Relaxed surfaces of KBa17Sc9Li9Ge12Si6 (Pmm2)

Miller indices refer to the conventional cell with roughly a = 14.1 Å, b = 14.1 Å, c = 7.7 Å. A slab's termination, or an adsorbate's site, needn't be the most stable one. Unless it was free, the lattice is the bulk crystal's, which may come from another functional.

A (001) slab (34 Ba, 24 Ge, 2 K, 18 Li, 18 Sc and 12 Si atoms), relaxed in r2SCAN+rVV10 with the first 36 atoms held:
108
Lattice="14.036 0 0 0 14.055 0 0 0 28.7246" pbc="T T F"
Ge 0 0 11.958
Si 4.666 0 12.003
Si 9.37 0 12.003
Si 0 4.678 12.027
Si 0 9.377 12.027
Ge 4.682 4.682 12.05
Ge 9.354 4.682 12.05
Ge 4.682 9.373 12.05
Ge 9.354 9.373 12.05
Ba 2.29 2.28 13.158
Ba 7.018 2.331 13.16
Ba 11.746 2.28 13.158
Ba 2.33 7.027 13.167
Ba 7.018 7.027 13.178
Ba 11.706 7.027 13.167
Ba 7.018 11.724 13.16
Ba 2.29 11.775 13.158
Ba 11.746 11.775 13.158
K 0 0 15.546
Ba 4.664 0 15.56
Ba 9.372 0 15.56
Ba 0 4.673 15.578
Ba 4.67 4.688 15.564
Ba 9.366 4.688 15.564
Ba 0 9.382 15.578
Ba 4.67 9.367 15.564
Ba 9.366 9.367 15.564
Ge 7.018 2.344 16.692
Ge 2.384 2.382 16.684
Ge 11.652 2.382 16.684
Si 2.336 7.027 16.71
Ge 7.018 7.027 16.71
Si 11.7 7.027 16.71
Ge 2.384 11.673 16.684
Ge 7.018 11.711 16.692
Ge 11.652 11.673 16.684
K 0 0 7.692
Ba 4.664 0 7.923
Ba 9.372 0 7.923
Ba 0 4.662 7.941
Ba 4.674 4.694 7.929
Ba 9.362 4.694 7.929
Ba 0 9.392 7.941
Ba 4.674 9.361 7.929
Ba 9.362 9.361 7.929
Ge 7.018 2.346 9.066
Ge 2.391 2.391 9.065
Ge 11.645 2.391 9.065
Si 2.338 7.027 9.087
Ge 7.018 7.027 9.086
Si 11.698 7.027 9.087
Ge 2.391 11.664 9.065
Ge 7.018 11.709 9.066
Ge 11.645 11.664 9.065
Sc 2.294 0 10.449
Sc 11.742 0 10.449
Sc 7.018 0 10.542
Li 0 2.317 10.472
Li 0 11.738 10.472
Li 4.676 2.34 10.559
Li 9.36 2.34 10.559
Sc 2.342 4.691 10.559
Sc 7.018 4.682 10.557
Sc 11.694 4.691 10.559
Li 0 7.027 10.55
Li 4.673 7.027 10.557
Li 9.363 7.027 10.557
Sc 2.342 9.364 10.559
Sc 7.018 9.373 10.557
Sc 11.694 9.364 10.559
Li 4.676 11.715 10.559
Li 9.36 11.715 10.559
Sc 2.306 0 18.106
Sc 11.73 0 18.106
Li 0 2.333 18.135
Li 0 11.722 18.135
Sc 7.018 0 18.164
Li 4.682 2.338 18.179
Li 9.354 2.338 18.179
Sc 2.338 4.694 18.183
Sc 7.018 4.684 18.184
Sc 11.698 4.694 18.183
Li 0 7.027 18.182
Li 4.676 7.027 18.188
Li 9.36 7.027 18.188
Sc 2.338 9.361 18.183
Sc 7.018 9.37 18.184
Sc 11.698 9.361 18.183
Li 4.682 11.717 18.179
Li 9.354 11.717 18.179
Si 4.664 0 19.605
Si 9.372 0 19.605
Si 0 4.683 19.642
Si 0 9.372 19.642
Ge 0 0 19.66
Ge 4.683 4.684 19.673
Ge 9.353 4.684 19.673
Ge 4.683 9.371 19.673
Ge 9.353 9.371 19.673
Ba 2.334 2.322 20.765
Ba 7.018 2.331 20.785
Ba 11.702 2.322 20.765
Ba 2.334 7.027 20.795
Ba 7.018 7.027 20.81
Ba 11.702 7.027 20.795
Ba 2.334 11.733 20.765
Ba 7.018 11.724 20.785
Ba 11.702 11.733 20.765
